Relaxed surfaces of Ba3Ir2O9 (R-3m)

Miller indices refer to the conventional cell with roughly a = 5.8 Å, c = 20.7 Å. A slab's termination, or an adsorbate's site, needn't be the most stable one. Unless it was free, the lattice is the bulk crystal's, which may come from another functional.

A (0001) slab with CH3 added as an adsorbate (6 Ba, 1 C, 3 H, 4 Ir and 18 O atoms, net moment 1 μB), relaxed in RPBE with the first 19 atoms held:
32
Lattice="5.8216 0 0 -2.9108 5.0416 0 0 0 27.978" pbc="T T F"
Ba 0 0 6.817
O 2.911 0.106 6.93
O 1.547 2.468 6.93
O 4.275 2.468 6.93
Ir 2.911 1.681 7.926
Ba 0 3.361 9.14
O 1.439 0.831 9.151
O 4.382 0.831 9.151
O 2.911 3.379 9.151
Ir 0 0 10.393
O 0 1.594 11.383
O -1.531 4.245 11.383
O 1.531 4.245 11.383
Ba 2.911 1.681 11.679
Ba 0 3.361 13.798
O 1.38 0.797 14.095
O 4.442 0.797 14.095
O 2.911 3.448 14.095
Ir 0 0 15.085
O -1.333 4.13 16.165
Ba 2.919 1.675 16.282
O 0.087 1.601 16.414
O 1.567 4.169 16.414
Ir -0.073 3.403 17.541
O -1.466 2.587 18.496
O -0.065 5.016 18.498
Ba 5.803 0.01 18.577
O 1.253 2.638 18.91
C 0.958 2.806 20.287
H -0.017 2.358 20.572
H 0.871 3.873 20.579
H 1.765 2.331 20.873

A (0001) slab (6 Ba, 4 Ir and 18 O atoms), relaxed in RPBE with the first 19 atoms held:
28
Lattice="5.8216 0 0 -2.9108 5.0416 0 0 0 27.978" pbc="T T F"
Ba 0 0 6.817
O 2.911 0.106 6.93
O 1.547 2.468 6.93
O 4.275 2.468 6.93
Ir 2.911 1.681 7.926
Ba 0 3.361 9.14
O 1.439 0.831 9.151
O 4.382 0.831 9.151
O 2.911 3.379 9.151
Ir 0 0 10.393
O 0 1.594 11.383
O -1.531 4.245 11.383
O 1.531 4.245 11.383
Ba 2.911 1.681 11.679
Ba 0 3.361 13.798
O 1.38 0.797 14.095
O 4.442 0.797 14.095
O 2.911 3.448 14.095
Ir 0 0 15.085
O 0.002 1.66 16.331
Ba 2.908 1.682 16.337
O -1.468 4.208 16.318
O 1.475 4.21 16.331
Ir -0.004 3.364 17.552
O -1.373 2.579 18.544
O -0.009 4.941 18.544
O 1.354 2.579 18.557
Ba 5.816 0.003 18.661
